Relaxed structures from a DFT study of Co at the Σ7 (321)[-111] symmetric tilt grain boundary in fcc Cu

They can include metastable forms and reference structures, such as a clean host or a free molecule. Learned potentials proposed many of the starting structures, and made any amorphous part.

A slab (CoCu199, net moment 1.9 μB), relaxed in r2SCAN with the first 32 atoms held:
200
Lattice="8.2576 -3.8621 0 8.2576 7.7243 0 0 0 36.37" pbc="T T F"
Cu 4.974 -0.899 16.291
Cu 11.168 -0.899 16.291
Cu 9.103 2.963 16.291
Cu 15.297 2.963 16.291
Cu 6.921 -2.365 17.173
Cu 4.856 1.497 17.173
Cu 11.05 1.497 17.173
Cu 8.985 5.359 17.173
Cu 0.884 0.216 17.443
Cu 7.078 0.216 17.443
Cu 5.014 4.078 17.443
Cu 11.207 4.078 17.443
Cu 2.869 -1.207 17.562
Cu 9.063 -1.207 17.562
Cu 6.998 2.655 17.562
Cu 13.192 2.655 17.562
Cu 5.237 -0.889 18.631
Cu 11.431 -0.889 18.631
Cu 9.366 2.973 18.631
Cu 15.559 2.973 18.631
Cu 3.312 0.571 19.028
Cu 9.506 0.571 19.028
Cu 7.441 4.433 19.028
Cu 13.635 4.433 19.028
Cu 9.502 -2.153 19.629
Cu 7.438 1.709 19.629
Cu 13.631 1.709 19.629
Cu 11.566 5.571 19.629
Cu 7.442 -0.772 19.793
Cu 5.377 3.09 19.793
Cu 11.571 3.09 19.793
Cu 9.506 6.952 19.793
Cu 9.113 -2.842 6.508
Cu 7.048 1.02 6.508
Cu 13.241 1.02 6.508
Cu 11.177 4.882 6.508
Cu 2.886 -0.375 6.901
Cu 9.08 -0.375 6.901
Cu 7.015 3.487 6.901
Cu 13.208 3.487 6.901
Cu 4.951 -1.747 7.31
Cu 2.887 2.116 7.31
Cu 9.08 2.116 7.31
Cu 7.016 5.978 7.31
Cu 7.004 -3.14 7.754
Cu 4.94 0.722 7.754
Cu 11.133 0.722 7.754
Cu 9.068 4.584 7.754
Cu 6.991 -0.691 8.222
Cu 4.926 3.171 8.221
Cu 11.12 3.171 8.222
Cu 9.055 7.033 8.221
Cu 9.061 -2.033 8.763
Cu 6.997 1.829 8.762
Cu 13.19 1.829 8.762
Cu 11.126 5.692 8.763
Cu 2.886 0.459 9.226
Cu 9.08 0.459 9.226
Cu 7.015 4.321 9.226
Cu 13.208 4.321 9.226
Cu 4.956 -0.92 9.695
Cu 11.15 -0.92 9.695
Cu 9.085 2.942 9.695
Cu 15.278 2.942 9.695
Cu 7.017 -2.304 10.172
Cu 4.953 1.558 10.172
Cu 11.146 1.558 10.172
Cu 9.082 5.42 10.172
Cu 0.828 0.165 10.642
Cu 7.021 0.165 10.642
Cu 4.957 4.027 10.642
Cu 11.15 4.027 10.642
Cu 2.896 -1.21 11.13
Cu 9.089 -1.21 11.13
Cu 7.025 2.652 11.13
Cu 13.218 2.652 11.13
Cu 2.896 1.277 11.598
Cu 9.09 1.277 11.598
Cu 7.025 5.139 11.598
Cu 13.218 5.139 11.598
Cu 4.96 -0.095 12.08
Cu 11.153 -0.095 12.08
Cu 9.088 3.767 12.08
Cu 15.282 3.767 12.08
Cu 7.032 -1.479 12.573
Cu 4.967 2.383 12.573
Cu 11.16 2.383 12.573
Cu 9.096 6.245 12.573
Cu 9.09 -2.877 13.033
Cu 7.026 0.985 13.033
Cu 13.219 0.985 13.033
Cu 11.155 4.847 13.033
Cu 2.896 -0.373 13.523
Cu 9.089 -0.373 13.523
Cu 7.025 3.489 13.523
Cu 13.218 3.489 13.523
Cu 4.97 -1.744 13.963
Cu 2.906 2.118 13.963
Cu 9.099 2.118 13.963
Cu 7.035 5.981 13.963
Cu 7.026 -3.118 14.481
Cu 4.962 0.744 14.481
Cu 11.155 0.744 14.481
Cu 9.091 4.606 14.481
Cu 7.052 -0.684 15.02
Cu 4.987 3.179 15.02
Cu 11.181 3.178 15.02
Cu 9.116 7.041 15.02
Cu 9.081 -2.077 15.37
Cu 7.017 1.785 15.37
Cu 13.21 1.785 15.37
Cu 11.146 5.647 15.37
Cu 2.907 0.518 15.898
Cu 9.1 0.518 15.898
Cu 7.036 4.38 15.897
Cu 13.229 4.381 15.898
Cu 7.445 -3.176 20.478
Cu 5.38 0.687 20.478
Cu 11.574 0.687 20.478
Cu 9.509 4.549 20.478
Cu 5.398 -1.773 20.98
Cu 3.333 2.088 20.98
Cu 9.527 2.088 20.98
Cu 7.462 5.95 20.981
Cu 3.297 -0.412 21.388
Cu 9.491 -0.412 21.389
Cu 7.427 3.45 21.389
Cu 13.62 3.45 21.388
Cu 1.249 0.926 21.917
Cu 7.442 0.926 21.916
Cu 5.378 4.788 21.917
Cu 11.571 4.788 21.916
Cu 7.451 -1.522 22.347
Cu 5.387 2.341 22.348
Cu 11.581 2.34 22.348
Cu 9.515 6.203 22.347
Cu 5.368 -0.14 22.866
Cu 11.562 -0.14 22.867
Cu 9.497 3.721 22.867
Cu 15.691 3.721 22.867
Cu 3.313 1.233 23.335
Cu 9.505 1.234 23.335
Cu 7.441 5.094 23.336
Cu 13.635 5.095 23.335
Cu 9.5 -1.25 23.792
Cu 3.306 -1.249 23.792
Cu 7.435 2.613 23.794
Cu 13.629 2.612 23.793
Cu 1.245 0.123 24.289
Cu 7.437 0.123 24.288
Cu 5.371 3.986 24.293
Cu 11.567 3.986 24.288
Cu 7.439 -2.35 24.762
Cu 5.373 1.512 24.762
Cu 11.566 1.511 24.765
Cu 9.502 5.373 24.762
Cu 5.37 -0.977 25.245
Cu 3.305 2.887 25.249
Cu 9.5 2.884 25.247
Cu 7.435 6.747 25.247
Cu 3.305 0.397 25.722
Cu 9.497 0.395 25.724
Cu 7.435 4.258 25.725
Cu 13.628 4.259 25.722
Cu 9.494 -2.075 26.193
Cu 7.426 1.786 26.192
Cu 13.622 1.786 26.194
Cu 11.557 5.649 26.19
Cu 7.432 -0.693 26.676
Cu 5.367 3.171 26.679
Cu 11.562 3.175 26.677
Cu 9.497 7.034 26.676
Cu 7.428 -3.172 27.14
Cu 5.361 0.687 27.14
Cu 9.491 4.556 27.141
Co 11.551 0.696 27.164
Cu 5.343 -1.808 27.607
Cu 3.278 2.054 27.613
Cu 9.466 2.063 27.606
Cu 7.409 5.92 27.61
Cu 3.272 -0.463 28.14
Cu 9.463 -0.463 28.145
Cu 7.399 3.401 28.149
Cu 13.594 3.4 28.142
Cu 7.411 0.949 28.614
Cu 1.22 0.95 28.616
Cu 5.352 4.815 28.62
Cu 11.542 4.817 28.616
Cu 7.422 -1.521 29.061
Cu 5.359 2.341 29.061
Cu 11.556 2.351 29.07
Cu 9.493 6.209 29.063
Cu 5.358 -0.151 29.466
Cu 11.552 -0.153 29.48
Cu 9.488 3.72 29.467
Cu 15.681 3.715 29.467
Cu 3.329 1.235 29.867
Cu 9.521 1.251 29.857
Cu 7.462 5.111 29.867
Cu 13.649 5.104 29.865

A slab (CoCu199, net moment 1.9 μB), relaxed in r2SCAN with the first 32 atoms held:
200
Lattice="8.2576 -3.8621 0 8.2576 7.7243 0 0 0 36.37" pbc="T T F"
Cu 4.974 -0.899 16.291
Cu 11.168 -0.899 16.291
Cu 9.103 2.963 16.291
Cu 15.297 2.963 16.291
Cu 6.921 -2.365 17.173
Cu 4.856 1.497 17.173
Cu 11.05 1.497 17.173
Cu 8.985 5.359 17.173
Cu 0.884 0.216 17.443
Cu 7.078 0.216 17.443
Cu 5.014 4.078 17.443
Cu 11.207 4.078 17.443
Cu 2.869 -1.207 17.562
Cu 9.063 -1.207 17.562
Cu 6.998 2.655 17.562
Cu 13.192 2.655 17.562
Cu 5.237 -0.889 18.631
Cu 11.431 -0.889 18.631
Cu 9.366 2.973 18.631
Cu 15.559 2.973 18.631
Cu 3.312 0.571 19.028
Cu 9.506 0.571 19.028
Cu 7.441 4.433 19.028
Cu 13.635 4.433 19.028
Cu 9.502 -2.153 19.629
Cu 7.438 1.709 19.629
Cu 13.631 1.709 19.629
Cu 11.566 5.571 19.629
Cu 7.442 -0.772 19.793
Cu 5.377 3.09 19.793
Cu 11.571 3.09 19.793
Cu 9.506 6.952 19.793
Cu 9.113 -2.842 6.508
Cu 7.048 1.021 6.508
Cu 13.241 1.021 6.508
Cu 11.177 4.883 6.508
Cu 2.886 -0.375 6.901
Cu 9.08 -0.375 6.901
Cu 7.015 3.488 6.901
Cu 13.208 3.488 6.901
Cu 4.951 -1.746 7.31
Cu 2.887 2.116 7.31
Cu 9.08 2.116 7.31
Cu 7.016 5.978 7.31
Cu 7.004 -3.139 7.754
Cu 4.939 0.723 7.754
Cu 11.133 0.723 7.754
Cu 9.068 4.585 7.754
Cu 6.991 -0.691 8.221
Cu 4.926 3.171 8.222
Cu 11.12 3.171 8.222
Cu 9.055 7.034 8.222
Cu 9.061 -2.032 8.762
Cu 6.997 1.83 8.762
Cu 13.19 1.83 8.763
Cu 11.126 5.692 8.763
Cu 2.886 0.459 9.226
Cu 9.08 0.459 9.226
Cu 7.015 4.321 9.226
Cu 13.208 4.321 9.226
Cu 4.956 -0.92 9.695
Cu 11.149 -0.92 9.695
Cu 9.085 2.942 9.695
Cu 15.278 2.942 9.695
Cu 7.017 -2.303 10.172
Cu 4.953 1.559 10.172
Cu 11.146 1.559 10.172
Cu 9.082 5.421 10.172
Cu 0.828 0.165 10.642
Cu 7.021 0.165 10.642
Cu 4.957 4.027 10.642
Cu 11.15 4.027 10.642
Cu 2.896 -1.209 11.13
Cu 9.089 -1.21 11.13
Cu 7.025 2.653 11.13
Cu 13.218 2.653 11.13
Cu 2.896 1.277 11.598
Cu 9.089 1.277 11.598
Cu 7.025 5.139 11.598
Cu 13.218 5.14 11.598
Cu 4.959 -0.095 12.08
Cu 11.153 -0.095 12.08
Cu 9.088 3.768 12.08
Cu 15.282 3.768 12.08
Cu 7.032 -1.478 12.573
Cu 4.967 2.384 12.573
Cu 11.16 2.384 12.573
Cu 9.096 6.246 12.573
Cu 9.09 -2.877 13.033
Cu 7.026 0.985 13.033
Cu 13.219 0.985 13.033
Cu 11.155 4.847 13.033
Cu 2.896 -0.373 13.523
Cu 9.089 -0.373 13.523
Cu 7.025 3.489 13.523
Cu 13.218 3.489 13.523
Cu 4.97 -1.743 13.963
Cu 2.906 2.119 13.963
Cu 9.099 2.119 13.963
Cu 7.035 5.981 13.963
Cu 7.026 -3.118 14.481
Cu 4.962 0.744 14.481
Cu 11.155 0.744 14.481
Cu 9.091 4.606 14.481
Cu 7.052 -0.683 15.02
Cu 4.987 3.179 15.02
Cu 11.181 3.179 15.02
Cu 9.116 7.041 15.02
Cu 9.081 -2.077 15.371
Cu 7.017 1.785 15.37
Cu 13.21 1.785 15.37
Cu 11.146 5.647 15.37
Cu 2.907 0.519 15.898
Cu 9.1 0.519 15.898
Cu 7.036 4.381 15.898
Cu 13.229 4.381 15.897
Cu 7.444 -3.175 20.478
Cu 5.38 0.687 20.478
Cu 11.573 0.686 20.478
Cu 9.509 4.549 20.477
Cu 5.397 -1.774 20.98
Cu 3.333 2.088 20.98
Cu 9.526 2.089 20.98
Cu 7.462 5.951 20.98
Cu 3.298 -0.411 21.389
Cu 9.491 -0.412 21.389
Cu 7.427 3.45 21.389
Cu 13.62 3.45 21.389
Cu 1.249 0.926 21.916
Cu 7.443 0.926 21.917
Cu 5.378 4.788 21.917
Cu 11.571 4.788 21.916
Cu 7.452 -1.521 22.347
Cu 5.387 2.341 22.348
Cu 11.58 2.34 22.347
Cu 9.516 6.202 22.346
Cu 5.369 -0.14 22.867
Cu 11.563 -0.14 22.868
Cu 9.497 3.722 22.867
Cu 15.691 3.722 22.866
Cu 3.312 1.233 23.336
Cu 9.506 1.232 23.336
Cu 7.441 5.095 23.335
Cu 13.634 5.095 23.335
Cu 3.306 -1.25 23.792
Cu 9.5 -1.25 23.792
Cu 7.436 2.612 23.794
Cu 13.629 2.612 23.792
Cu 1.245 0.122 24.288
Cu 7.437 0.124 24.29
Cu 5.374 3.985 24.29
Cu 11.566 3.985 24.288
Cu 7.437 -2.351 24.761
Cu 5.373 1.513 24.763
Cu 11.567 1.512 24.762
Cu 9.501 5.374 24.762
Cu 5.37 -0.977 25.246
Cu 3.305 2.886 25.25
Cu 9.499 2.886 25.246
Cu 7.435 6.748 25.246
Cu 3.306 0.395 25.723
Cu 9.498 0.396 25.727
Cu 7.434 4.258 25.724
Cu 13.627 4.259 25.722
Cu 9.493 -2.077 26.191
Cu 7.429 1.784 26.194
Cu 13.622 1.788 26.191
Cu 11.555 5.649 26.191
Cu 7.432 -0.693 26.678
Cu 5.369 3.171 26.677
Cu 11.562 3.173 26.675
Cu 9.497 7.033 26.677
Cu 7.427 -3.169 27.141
Cu 5.362 0.69 27.141
Cu 11.557 0.693 27.144
Cu 9.49 4.554 27.14
Cu 5.34 -1.805 27.608
Cu 3.281 2.056 27.608
Cu 9.47 2.062 27.611
Cu 7.407 5.923 27.607
Cu 3.273 -0.461 28.147
Cu 7.398 3.404 28.143
Cu 13.594 3.404 28.143
Co 9.473 -0.456 28.151
Cu 1.216 0.949 28.614
Cu 7.413 0.953 28.618
Cu 5.351 4.817 28.614
Cu 11.541 4.815 28.613
Cu 7.424 -1.517 29.065
Cu 5.361 2.347 29.063
Cu 11.553 2.348 29.06
Cu 9.489 6.205 29.063
Cu 5.36 -0.145 29.468
Cu 11.557 -0.142 29.475
Cu 9.486 3.718 29.467
Cu 15.676 3.714 29.467
Cu 9.522 1.246 29.877
Cu 3.323 1.253 29.862
Cu 7.456 5.109 29.863
Cu 13.646 5.11 29.865
